Relaxed structures from a DFT study of interstitial H near the interface of HfO2/SiO2 on Si(001)

They can include metastable forms and reference structures, such as a clean host or a free molecule. Learned potentials proposed many of the starting structures, and made any amorphous part.

A periodic cell (H5Hf33O130Si122, charge -1), relaxed in r2SCAN:
290
Lattice="10.8885 0 0 0 10.8885 0 1.0762 -0.3654 37.9438" pbc="T T T"
O 2.861 2.731 0.102
O 8.328 8.107 0.157
Si 4.042 3.854 0.28
Si 9.468 9.267 0.255
Si 1.602 1.735 0.411
Si 2.017 7.053 0.365
Si 4.11 9.388 0.406
Si 7.206 6.974 0.487
Si 7.519 1.797 0.556
Si 9.187 3.578 0.59
Si 0.259 8.152 1.527
Si 2.833 0.05 1.608
Si 5.679 2.768 1.637
Si 8.489 0.02 1.704
Si 3.035 5.465 1.71
Si 5.64 8.2 1.731
Si 0.109 2.768 1.842
Si 8.316 5.386 1.781
Si 4.286 1.366 2.977
Si 9.805 6.793 2.974
Si 1.546 9.524 2.999
Si 7.033 9.585 3.037
Si 6.935 4.092 3.137
Si 1.569 4.159 3.065
Si 4.341 6.814 3.118
Si 9.793 1.294 3.184
Si 8.421 8.172 4.324
Si 5.612 -0.001 4.402
Si 2.94 2.737 4.37
Si 8.361 2.709 4.433
Si 0.218 5.487 4.434
Si 2.947 8.216 4.403
Si 5.651 5.463 4.498
Si 0.267 10.837 4.486
Si 7.095 6.818 5.728
Si 1.625 1.363 5.787
Si 6.979 1.364 5.761
Si 4.261 4.09 5.793
Si 9.74 4.092 5.784
Si 1.575 6.856 5.761
Si 4.368 9.468 5.843
Si 9.735 9.498 5.783
Si 2.979 -0.003 7.134
Si 8.365 0.014 7.1
Si 0.226 2.722 7.116
Si 5.643 2.731 7.13
Si 2.896 5.474 7.122
Si 8.379 5.472 7.159
Si 0.211 8.161 7.153
Si 5.85 8.004 7.309
H 6.853 6.978 8.25
Si 4.304 1.387 8.51
Si 9.722 1.369 8.467
Si 1.558 4.114 8.484
Si 6.995 4.096 8.489
Si 4.242 6.794 8.516
Si 9.739 6.82 8.528
Si 1.567 9.546 8.485
Si 7.051 9.598 8.528
Si 11.052 -0.017 9.826
Si 8.342 2.713 9.837
Si 2.957 2.793 9.832
Si 5.688 0.054 9.866
Si 5.643 5.456 9.854
Si 11.097 5.454 9.871
Si 2.923 8.191 9.855
Si 8.365 8.187 9.871
Si 1.561 1.386 11.066
Si 9.679 4.094 11.185
Si 1.575 6.827 11.225
Si 6.983 6.827 11.215
Si 4.351 9.543 11.187
Si 7.027 1.372 11.291
Si 4.327 4.108 11.276
Si 9.708 9.533 11.273
Si 2.966 0.091 12.401
Si 11.058 2.665 12.426
Si 2.963 5.516 12.603
Si 8.333 5.473 12.571
Si 5.678 8.189 12.629
Si 11.109 8.181 12.594
Si 8.333 -0.032 12.695
Si 5.675 2.733 12.668
Si 1.524 4.047 13.713
Si 1.672 9.614 13.758
Si 4.279 1.313 13.938
Si 9.785 1.335 13.928
Si 9.727 6.819 13.94
Si 7.014 4.13 14.033
Si 4.25 6.925 14.047
Si 6.999 9.493 14.156
Si 2.62 2.521 15.065
Si 10.934 5.187 15.078
Si 0.559 0.195 15.169
Si 8.73 2.979 15.19
Si 3.281 8.777 15.23
Si 5.85 5.776 15.309
Si 5.093 10.404 15.252
Si 8.232 7.854 15.461
O 1.566 1.4 15.635
O 9.845 4.09 15.707
O 7.05 6.777 15.794
H 0.837 5.813 16.163
O 3.055 3.34 16.41
O 8.174 2.201 16.525
O 11.195 10.259 16.579
H 5.365 -0.052 16.655
O 5.106 5.412 16.723
O 2.488 8.654 16.705
O 8.903 8.113 16.958
Si 1.28 9.368 17.539
O 6.468 3.559 17.921
Si 7.855 2.729 18.013
Si 2.587 3.393 17.951
O 10.022 5.926 18.001
O 1.062 3.984 18.088
Si 5.303 4.661 18.124
Si 9.78 7.519 18.191
O 11.218 8.258 18.243
O 9.216 3.482 18.524
O 2.68 1.91 18.574
O 3.817 4.223 18.646
Si 10.495 4.507 18.643
O 1.958 10.266 18.711
O 7.45 1.512 18.977
O 5.932 5.591 19.3
Si 2.065 0.773 19.522
O 8.998 7.753 19.633
O 0.566 1.299 19.895
O 6.667 10.084 19.99
O 10.722 4.76 20.22
Si 7.533 0.559 20.259
O 9.128 0.267 20.451
Si 6.378 5.2 20.806
O 2.928 0.6 20.878
Si 10.391 1.048 21.057
O 7.823 4.548 21.089
Si 9.193 8.002 21.224
Hf 5.996 8.809 21.311
O 5.279 4.166 21.443
O 6.374 6.671 21.516
O 10.358 8.967 21.598
O 7.076 1.223 21.653
O 3.248 5.771 21.666
Hf 9.716 4.479 21.82
O 10.028 2.43 21.906
O 4.143 8.245 21.889
O 9.321 6.593 22.083
O 7.851 8.579 22.057
O 2.842 3.157 22.173
Si 3.883 4.378 22.194
O 1.544 7.709 22.155
O 11.047 0.295 22.338
Si 3.008 7.198 22.372
O 5.391 10.287 22.577
Hf 3.142 1.046 22.786
O 11.287 4.825 23.148
Hf 0.688 9.248 23.127
Hf 7.578 6.645 23.331
O 2.581 9.968 23.291
Hf 6.574 0.86 23.536
O 4.898 1.969 23.583
O 1.587 1.824 23.739
O 6.465 5.018 23.82
O 3.835 4.613 23.852
Hf 10.431 1.552 23.958
O 8.404 1.993 24.01
O 8.855 4.877 23.955
O 3.341 7.219 24.048
O 5.876 7.626 24.043
Hf 4.435 9.204 24.125
Hf 1.84 3.839 24.175
Hf 10.424 6.045 24.732
O 11.457 7.841 24.662
O 10.628 10.613 24.733
O 8.724 7.464 24.788
O 6.217 10.157 24.892
Hf 7.499 3.618 25.012
Hf 5.036 5.934 24.985
O 3.715 0.346 25.059
O 10.995 3.083 25.26
O 6.576 1.681 25.547
O 1.374 5.492 25.467
Hf 4.537 2.208 25.721
O 2.713 3.021 25.9
O 5.583 4.021 25.93
Hf 2.153 7.327 26.01
O 3.712 8.782 26.03
O 6.696 6.281 26.323
O 3.755 6.032 26.506
O 8.598 9.78 26.523
O 9.786 6.006 26.608
Hf 6.813 -0.234 26.757
O 1.452 0.783 26.844
Hf 8.294 7.596 26.783
Hf 10.517 10.429 26.789
O 7.992 3.767 26.904
O 1.277 9.129 26.867
Hf 3.016 10.482 26.905
O 9.92 1.461 27.032
Hf 0.936 2.722 27.159
O 4.689 0.897 27.351
O 6.487 8.827 27.554
Hf 6.506 4.923 27.892
O 9.968 7.956 28.018
O 1.945 6.916 28.069
O 7.263 1.143 28.19
O 10.386 3.923 28.198
O 2.236 3.801 28.316
Hf 8.873 2.504 28.378
O 4.902 3.677 28.452
Hf 3.376 5.48 28.493
O 8.019 6.182 28.546
Hf 9.951 5.863 28.751
O 5.221 6.397 28.844
O 2.768 9.733 28.867
O 10.616 10.343 28.87
Hf 0.83 8.52 28.977
Hf 5.594 1.888 29.206
O 0.922 1.876 29.339
O 7.297 3.48 29.401
Hf 5.757 8.338 29.387
O 5.408 10.499 29.66
O 3.722 1.518 29.888
O 11.068 6.942 30.105
Hf 2.351 2.98 30.199
O 9.278 1.892 30.267
O 2.903 5.119 30.376
O 7.373 8.208 30.361
Hf 3.604 10.375 30.522
Hf 10.896 0.498 30.583
O 9.534 4.677 30.731
O 4.397 8.482 30.881
O 0.912 9.369 30.882
O 5.843 2.515 31.232
Hf 7.924 3.256 31.396
O 1.937 0.866 31.596
O 1.047 3.696 31.646
Si 7.705 8.407 31.931
Si 10.569 4.513 31.953
O 3.495 3.386 32.066
O 7.063 4.938 32.064
Hf 11.161 7.877 32.145
O 2.39 7.218 32.249
O 9.167 7.845 32.184
O 9.873 0.1 32.267
O 7.458 9.956 32.298
Si 4.825 2.604 32.511
Hf 2.509 5.191 32.462
O 7.798 1.708 32.608
O 11.23 5.822 32.616
O 6.495 7.596 32.749
O 3.197 9.842 32.689
Si 8.4 0.251 32.915
O 4.253 1.115 32.86
O 4.717 5.95 32.935
Si 2.736 0.481 32.989
O 9.746 3.6 33.05
Hf 4.047 7.958 32.96
Si 6.368 5.943 33.09
O 5.437 3.315 33.84
O 11.181 8.732 33.922
O 1.914 0.781 34.306
O 2.434 5.208 34.415
O 8.25 0.07 34.533
O 7.178 5.839 34.497
Si 9.972 3.442 34.721
O 3.402 7.624 34.804
O 11.499 2.885 35.043
O 8.771 2.514 35.228
O 9.245 7.471 35.218
O 3.477 2.542 35.3
O 9.628 4.92 35.261
Si 1.947 1.96 35.439
Si 5.105 2.799 35.376
Si 2.431 6.459 35.442
Si 10.739 8.147 35.359
O 6.188 1.566 35.506
Si 8.475 6.065 35.471
Si 7.802 1.243 35.555
O 11.808 6.982 35.702
O 5.436 3.809 36.606
O 10.801 9.228 36.592
O 1.859 1.272 36.897
O 2.86 5.894 36.897
O 8.164 0.782 37.044
O 7.856 5.998 36.963
H 5.832 9.601 37.137
H 10.742 3.624 37.196
O 4.115 7.881 37.85

A periodic cell (H5Hf33O130Si122, charge -1), relaxed in r2SCAN:
290
Lattice="10.8885 0 0 0 10.8885 0 1.0762 -0.3654 37.9438" pbc="T T T"
O 2.871 2.753 0.093
O 8.341 8.13 0.15
Si 9.484 9.287 0.241
Si 4.049 3.88 0.262
Si 1.614 1.755 0.403
Si 2.036 7.072 0.356
Si 4.131 9.405 0.397
Si 7.225 6.992 0.48
Si 7.531 1.819 0.551
Si 9.205 3.595 0.585
Si 0.275 8.169 1.509
Si 2.849 0.07 1.589
Si 5.695 2.816 1.619
Si 8.51 0.042 1.692
Si 3.05 5.484 1.704
Si 5.659 8.217 1.727
Si 0.128 2.789 1.84
Si 8.336 5.405 1.774
Si 4.291 1.417 2.941
Si 9.829 6.809 2.962
Si 1.551 9.551 2.979
Si 7.064 9.598 3.026
Si 6.948 4.127 3.137
Si 1.587 4.181 3.065
Si 4.367 6.823 3.112
Si 9.807 1.314 3.18
Si 5.659 0.082 4.338
Si 8.463 8.191 4.322
Si 8.368 2.73 4.425
Si 2.953 2.761 4.371
Si 0.241 5.512 4.435
Si 2.937 8.209 4.369
Si 0.282 -0.034 4.479
Si 5.67 5.491 4.521
Si 7.133 6.859 5.737
Si 4.306 9.613 5.696
Si 1.62 1.389 5.782
Si 7.003 1.388 5.775
Si 4.277 4.107 5.796
Si 9.75 4.104 5.767
Si 1.598 6.867 5.779
Si 9.761 9.516 5.788
Si 5.789 8.319 6.973
Si 2.972 0.034 7.143
Si 8.377 0.009 7.11
Si 5.652 2.741 7.139
Si 11.084 2.71 7.13
Si 2.866 5.425 7.112
Si 8.411 5.471 7.147
Si 0.221 8.172 7.164
H 4.89 7.379 7.738
Si 4.322 1.384 8.525
Si 9.713 1.353 8.484
Si 1.546 4.094 8.486
Si 7.027 4.096 8.488
Si 9.751 6.815 8.539
Si 1.586 9.554 8.492
Si 7.05 9.57 8.505
Si 3.726 6.245 9.095
Si 11.061 -0.02 9.831
Si 8.352 2.711 9.849
Si 2.965 2.793 9.832
Si 5.695 0.028 9.867
Si 5.691 5.383 9.917
Si 11.11 5.453 9.881
Si 2.896 8.225 9.915
Si 8.368 8.178 9.873
Si 1.576 1.379 11.075
Si 9.684 4.097 11.191
Si 1.559 6.839 11.243
Si 6.995 6.817 11.232
Si 4.356 9.546 11.211
Si 7.023 1.363 11.297
Si 4.332 4.073 11.299
Si 9.699 9.536 11.278
Si 2.967 0.083 12.422
Si 11.065 2.66 12.425
Si 2.964 5.512 12.574
Si 8.336 5.46 12.586
Si 5.668 8.17 12.638
Si 11.06 8.17 12.619
Si 8.322 -0.038 12.693
Si 5.673 2.686 12.702
Si 1.538 4.044 13.706
Si 1.658 9.599 13.758
Si 9.786 1.321 13.92
Si 4.28 1.282 13.975
Si 7.017 4.111 14.04
Si 9.709 6.805 13.973
Si 4.233 6.893 14.047
Si 6.995 9.474 14.157
Si 2.617 2.512 15.069
Si 10.944 5.172 15.08
Si 0.558 0.187 15.167
Si 8.739 2.967 15.187
Si 3.265 8.748 15.223
Si 5.84 5.757 15.31
Si 5.08 10.363 15.266
Si 8.213 7.834 15.473
O 1.544 1.409 15.638
O 9.866 4.063 15.709
O 7.014 6.78 15.815
H 0.847 5.792 16.168
O 3.047 3.336 16.413
O 8.179 2.188 16.523
O 11.193 10.251 16.578
H 5.358 -0.113 16.675
O 5.092 5.384 16.72
O 2.473 8.626 16.701
O 8.884 8.104 16.97
Si 1.273 9.352 17.534
O 6.468 3.546 17.921
Si 7.856 2.717 18.009
Si 2.583 3.38 17.954
O 10.015 5.915 17.998
O 1.06 3.973 18.098
Si 5.298 4.642 18.122
Si 9.77 7.508 18.192
O 11.206 8.249 18.245
O 9.214 3.471 18.528
O 2.675 1.894 18.568
Si 10.491 4.497 18.641
O 3.817 4.201 18.655
O 1.956 10.247 18.708
O 7.451 1.499 18.973
O 5.928 5.578 19.296
Si 2.061 0.756 19.514
O 8.992 7.737 19.638
O 11.449 1.283 19.889
O 6.664 10.073 19.988
O 10.715 4.757 20.219
Si 7.53 0.548 20.255
O 9.123 0.255 20.456
Si 6.372 5.189 20.802
O 2.922 0.589 20.873
Si 10.389 1.037 21.053
O 7.818 4.54 21.092
Si 9.188 7.992 21.226
Hf 5.992 8.798 21.305
O 5.275 4.155 21.442
O 6.366 6.661 21.514
O 7.069 1.216 21.647
O 10.349 8.96 21.603
O 3.243 5.763 21.664
Hf 9.711 4.47 21.816
O 10.027 2.421 21.902
O 4.139 8.237 21.891
O 9.319 6.584 22.088
O 7.844 8.567 22.057
O 2.835 3.15 22.169
Si 3.878 4.369 22.19
O 1.539 7.702 22.153
O 11.05 0.289 22.335
Si 3.003 7.189 22.371
O 5.39 10.276 22.573
Hf 3.135 1.039 22.778
O 11.281 4.818 23.145
Hf 0.685 9.241 23.125
Hf 7.572 6.634 23.327
O 2.579 9.961 23.289
Hf 6.569 0.853 23.528
O 4.892 1.96 23.576
O 1.584 1.818 23.739
O 3.83 4.603 23.85
O 6.459 5.007 23.82
Hf 10.428 1.546 23.952
O 8.401 1.985 24.006
O 8.849 4.869 23.956
O 3.335 7.209 24.047
O 5.87 7.615 24.042
Hf 4.432 9.196 24.119
Hf 1.835 3.833 24.171
Hf 10.419 6.039 24.726
O 11.452 7.835 24.661
O 10.625 10.608 24.731
O 8.717 7.457 24.784
O 6.213 10.15 24.889
Hf 7.495 3.61 25.009
Hf 5.031 5.926 24.982
O 3.71 0.34 25.057
O 10.99 3.076 25.257
O 6.571 1.675 25.541
O 1.369 5.486 25.464
Hf 4.532 2.203 25.712
O 2.709 3.016 25.898
O 5.579 4.014 25.932
Hf 2.148 7.322 26.005
O 3.707 8.776 26.026
O 6.69 6.277 26.322
O 3.75 6.026 26.505
O 8.594 9.777 26.518
O 9.781 6.002 26.603
Hf 6.81 -0.236 26.751
O 1.448 0.779 26.844
Hf 8.29 7.592 26.777
Hf 10.513 10.425 26.785
O 7.988 3.763 26.901
O 1.274 9.126 26.864
Hf 3.013 10.478 26.898
O 9.917 1.457 27.031
Hf 0.933 2.719 27.154
O 4.683 0.898 27.348
O 6.483 8.825 27.551
Hf 6.503 4.921 27.889
O 9.966 7.954 28.012
O 1.94 6.911 28.066
O 7.259 1.141 28.186
O 10.383 3.921 28.195
O 2.233 3.8 28.314
Hf 8.87 2.502 28.373
O 4.897 3.679 28.456
Hf 3.373 5.478 28.491
O 8.016 6.18 28.544
Hf 9.949 5.862 28.744
O 5.218 6.398 28.843
O 2.766 9.728 28.862
O 10.612 10.341 28.869
Hf 0.828 8.519 28.971
Hf 5.591 1.886 29.201
O 0.919 1.874 29.339
O 7.294 3.478 29.397
Hf 5.758 8.338 29.383
O 5.404 10.498 29.657
O 3.719 1.516 29.887
O 11.064 6.943 30.102
Hf 2.35 2.979 30.196
O 9.275 1.889 30.265
O 2.898 5.119 30.375
O 7.374 8.215 30.359
Hf 3.598 10.373 30.517
Hf 10.894 0.497 30.58
O 9.534 4.675 30.727
O 4.396 8.481 30.878
O 0.916 9.369 30.877
O 5.843 2.512 31.227
Hf 7.923 3.255 31.391
O 1.936 0.865 31.596
O 1.047 3.693 31.646
Si 10.57 4.512 31.949
Si 7.707 8.411 31.929
O 3.496 3.387 32.062
O 7.066 4.939 32.063
Hf 11.162 7.875 32.136
O 2.391 7.218 32.246
O 9.169 7.849 32.184
O 9.874 0.102 32.268
O 7.459 9.959 32.302
Si 4.825 2.604 32.505
Hf 2.508 5.191 32.459
O 7.799 1.712 32.61
O 11.231 5.822 32.611
O 6.496 7.598 32.745
O 3.199 9.844 32.687
Si 8.401 0.255 32.916
O 4.253 1.118 32.863
O 4.721 5.952 32.935
Si 2.737 0.482 32.986
O 9.746 3.603 33.048
Hf 4.05 7.96 32.952
Si 6.371 5.945 33.087
O 5.441 3.32 33.831
O 11.192 8.732 33.914
O 1.918 0.785 34.306
O 2.435 5.214 34.414
O 8.252 0.078 34.535
O 7.185 5.845 34.495
Si 9.975 3.45 34.716
O 3.406 7.632 34.8
O 11.503 2.893 35.039
O 8.775 2.524 35.23
O 9.254 7.48 35.214
O 3.481 2.552 35.295
O 9.634 4.928 35.259
Si 1.951 1.968 35.433
Si 5.108 2.811 35.367
Si 2.437 6.467 35.438
Si 10.749 8.154 35.352
O 6.191 1.58 35.509
Si 8.483 6.075 35.465
Si 7.805 1.254 35.555
O 11.815 6.99 35.706
O 5.439 3.832 36.59
O 10.812 9.244 36.578
O 1.865 1.287 36.894
O 2.875 5.907 36.893
O 8.166 0.797 37.046
O 7.867 6.013 36.961
H 5.859 9.615 37.131
H 10.762 3.642 37.192
O 4.14 7.895 37.841

A periodic cell (H5Hf33O130Si122, charge -1), relaxed in r2SCAN:
290
Lattice="10.8885 0 0 0 10.8885 0 1.0762 -0.3654 37.9438" pbc="T T T"
O 2.866 2.755 0.075
O 8.347 8.113 0.147
Si 9.475 9.284 0.249
Si 4.043 3.882 0.26
Si 1.618 1.749 0.402
Si 2.047 7.075 0.356
Si 4.143 9.402 0.406
Si 7.228 6.982 0.489
Si 7.524 1.807 0.56
Si 9.203 3.581 0.59
Si 0.287 8.175 1.494
Si 2.854 0.073 1.588
Si 5.694 2.829 1.607
Si 8.483 0.02 1.708
Si 3.04 5.476 1.712
Si 5.667 8.214 1.737
Si 0.124 2.769 1.843
Si 8.35 5.399 1.778
Si 4.292 1.438 2.927
Si 9.854 6.814 2.943
Si 1.547 9.555 2.972
Si 6.944 4.13 3.134
Si 1.57 4.172 3.067
Si 4.362 6.822 3.114
Si 7.049 9.581 3.069
Si 9.791 1.302 3.183
Si 5.628 0.068 4.345
Si 8.458 8.161 4.323
Si 8.349 2.721 4.426
Si 2.944 2.753 4.353
Si 0.225 5.508 4.423
Si 2.914 8.202 4.361
Si 5.661 5.481 4.52
Si 0.269 10.842 4.483
Si 7.144 6.817 5.736
Si 4.257 9.61 5.693
Si 1.619 1.382 5.777
Si 6.989 1.364 5.772
Si 4.268 4.088 5.791
Si 9.741 4.1 5.766
Si 1.584 6.853 5.775
Si 9.745 9.497 5.785
Si 6.266 8.806 6.502
Si 8.385 0.013 7.101
Si 0.233 2.745 7.112
Si 5.646 2.731 7.122
Si 2.903 5.454 7.121
Si 2.941 0.015 7.152
Si 8.394 5.436 7.161
Si 0.215 8.159 7.15
H 5.128 7.569 7.851
Si 4.318 1.374 8.509
Si 9.747 1.381 8.457
Si 1.562 4.109 8.485
Si 6.996 4.073 8.499
Si 9.746 6.804 8.528
Si 1.571 9.518 8.498
Si 7.088 9.594 8.522
Si 4.191 6.688 8.635
Si 11.056 -0.027 9.821
Si 8.352 2.697 9.842
Si 2.952 2.766 9.831
Si 5.689 0.008 9.862
Si 5.642 5.378 9.916
Si 11.092 5.435 9.88
Si 2.904 8.169 9.902
Si 8.355 8.163 9.877
Si 1.563 1.361 11.076
Si 9.677 4.074 11.194
Si 6.981 6.799 11.228
Si 4.35 9.522 11.2
Si 7.023 1.344 11.282
Si 4.307 4.054 11.308
Si 1.551 6.806 11.25
Si 9.698 9.524 11.263
Si 2.966 0.072 12.415
Si 11.057 2.642 12.43
Si 8.336 5.448 12.583
Si 2.954 5.494 12.615
Si 5.674 8.168 12.637
Si 11.087 8.166 12.604
Si 8.322 -0.054 12.695
Si 5.677 2.694 12.684
Si 1.519 4.021 13.722
Si 1.663 9.594 13.763
Si 9.78 1.311 13.931
Si 4.278 1.286 13.959
Si 7.011 4.106 14.04
Si 9.718 6.801 13.956
Si 4.245 6.9 14.055
Si 6.994 9.469 14.164
Si 2.616 2.499 15.077
Si 10.932 5.166 15.086
Si 0.553 0.175 15.176
Si 8.727 2.957 15.194
Si 3.271 8.751 15.235
Si 5.844 5.752 15.318
Si 5.086 10.371 15.264
Si 8.223 7.832 15.472
O 1.559 1.38 15.645
O 9.843 4.067 15.711
O 7.04 6.756 15.804
H 0.836 5.789 16.171
O 3.048 3.324 16.418
O 8.17 2.181 16.529
O 11.189 10.239 16.584
H 5.361 -0.094 16.669
O 5.097 5.388 16.728
O 2.48 8.632 16.71
O 8.894 8.097 16.967
Si 1.274 9.349 17.546
O 6.46 3.538 17.924
Si 7.85 2.712 18.017
Si 2.581 3.376 17.961
O 10.015 5.91 18.002
O 1.056 3.967 18.095
Si 5.297 4.641 18.131
Si 9.773 7.502 18.198
O 11.212 8.24 18.249
O 9.209 3.467 18.528
O 2.674 1.892 18.579
Si 10.488 4.491 18.649
O 3.812 4.206 18.655
O 1.953 10.249 18.715
O 7.447 1.493 18.978
O 5.93 5.574 19.302
Si 2.059 0.756 19.527
O 8.992 7.738 19.638
O 11.447 1.282 19.897
O 6.661 10.07 19.995
O 10.716 4.749 20.224
Si 7.527 0.545 20.264
O 9.122 0.254 20.458
Si 6.375 5.189 20.81
O 2.922 0.585 20.883
Si 10.385 1.037 21.062
O 7.819 4.537 21.093
Si 9.189 7.992 21.228
Hf 5.99 8.799 21.319
O 5.274 4.156 21.447
O 6.37 6.662 21.516
O 10.355 8.958 21.598
O 7.069 1.213 21.655
O 3.243 5.762 21.669
Hf 9.711 4.469 21.827
O 10.024 2.42 21.908
O 4.135 8.236 21.886
O 9.318 6.584 22.088
O 7.848 8.569 22.061
O 2.838 3.148 22.175
Si 3.878 4.369 22.197
O 1.538 7.699 22.158
O 11.042 0.286 22.344
Si 3.003 7.189 22.374
O 5.384 10.28 22.581
Hf 3.138 1.038 22.791
Hf 0.683 9.239 23.13
O 11.283 4.817 23.15
Hf 7.575 6.638 23.334
O 2.576 9.958 23.295
Hf 6.569 0.853 23.539
O 4.894 1.963 23.585
O 1.582 1.817 23.742
O 6.46 5.012 23.821
O 3.83 4.605 23.855
Hf 10.427 1.544 23.963
O 8.4 1.986 24.011
O 8.85 4.87 23.958
O 3.337 7.212 24.05
O 5.871 7.621 24.04
Hf 4.429 9.199 24.129
Hf 1.835 3.832 24.178
Hf 10.42 6.038 24.735
O 11.453 7.834 24.666
O 10.623 10.605 24.737
O 8.72 7.459 24.789
O 6.212 10.151 24.896
Hf 7.494 3.612 25.013
Hf 5.032 5.929 24.985
O 3.709 0.341 25.058
O 10.991 3.078 25.262
O 6.572 1.676 25.548
O 1.371 5.486 25.469
Hf 4.533 2.204 25.722
O 2.709 3.015 25.903
O 5.579 4.016 25.931
Hf 2.148 7.322 26.013
O 3.708 8.777 26.033
O 6.691 6.278 26.322
O 3.751 6.028 26.508
O 8.592 9.777 26.524
O 9.782 6.003 26.61
Hf 6.807 -0.237 26.761
O 1.446 0.779 26.846
Hf 8.29 7.594 26.784
Hf 10.512 10.424 26.794
O 7.989 3.765 26.904
O 1.273 9.126 26.869
Hf 3.011 10.478 26.907
O 9.915 1.457 27.034
Hf 0.932 2.719 27.163
O 4.684 0.894 27.351
O 6.483 8.823 27.555
Hf 6.503 4.922 27.892
O 9.965 7.956 28.017
O 1.942 6.913 28.071
O 7.259 1.142 28.191
O 10.382 3.922 28.199
O 2.233 3.799 28.318
Hf 8.87 2.503 28.379
O 4.898 3.677 28.452
Hf 3.374 5.477 28.496
O 8.015 6.183 28.546
Hf 9.947 5.861 28.753
O 5.219 6.396 28.846
O 2.763 9.732 28.868
O 10.611 10.342 28.874
Hf 0.827 8.519 28.979
Hf 5.591 1.888 29.207
O 0.917 1.875 29.339
O 7.295 3.482 29.4
Hf 5.756 8.336 29.388
O 5.406 10.499 29.659
O 3.718 1.518 29.887
O 11.065 6.941 30.105
Hf 2.346 2.979 30.202
O 9.275 1.892 30.269
O 2.899 5.117 30.378
O 7.372 8.211 30.363
Hf 3.601 10.376 30.522
Hf 10.892 0.498 30.587
O 9.531 4.679 30.729
O 4.394 8.482 30.879
O 0.908 9.369 30.883
O 5.839 2.517 31.228
Hf 7.921 3.259 31.397
O 1.934 0.868 31.596
O 1.042 3.696 31.648
Si 7.704 8.41 31.934
Si 10.566 4.514 31.953
O 3.491 3.386 32.066
O 7.062 4.942 32.065
Hf 11.159 7.877 32.146
O 2.389 7.218 32.247
O 9.166 7.847 32.186
O 9.869 0.104 32.271
O 7.456 9.958 32.301
Si 4.822 2.605 32.508
Hf 2.506 5.192 32.466
O 7.793 1.711 32.607
O 11.228 5.823 32.615
O 6.492 7.598 32.749
O 3.194 9.844 32.685
Si 8.395 0.255 32.919
O 4.251 1.114 32.855
O 4.716 5.952 32.939
Si 2.734 0.482 32.988
O 9.739 3.605 33.049
Hf 4.046 7.96 32.958
Si 6.367 5.945 33.093
O 5.439 3.319 33.832
O 11.184 8.734 33.921
O 1.913 0.784 34.305
O 2.429 5.218 34.417
O 8.241 0.079 34.537
O 7.18 5.844 34.499
Si 9.969 3.449 34.72
O 3.4 7.635 34.8
O 11.497 2.891 35.036
O 8.768 2.521 35.228
O 9.248 7.477 35.215
O 3.474 2.553 35.286
O 9.629 4.927 35.261
Si 1.947 1.967 35.434
Si 5.102 2.814 35.37
Si 2.432 6.47 35.444
Si 10.74 8.156 35.361
O 6.185 1.583 35.514
Si 8.477 6.073 35.473
Si 7.798 1.253 35.561
O 11.81 6.994 35.711
O 5.428 3.842 36.585
O 10.8 9.247 36.584
O 1.862 1.286 36.894
O 2.877 5.909 36.894
O 8.164 0.793 37.048
O 7.862 6.008 36.968
H 5.874 9.616 37.143
H 10.756 3.631 37.196
O 4.167 7.883 37.837
